Relaxed crystal structures

Pd2SeS (P-4m2), relaxed in r2SCAN:
{"group": "P-4m2", "cell": {"a": 3.584, "c": 6.328}, "sites": [["Pd", "2g", 0, 0.5, 0.2599], ["Se", "1a", 0, 0, 0], ["S", "1d", 0, 0, 0.5]]}
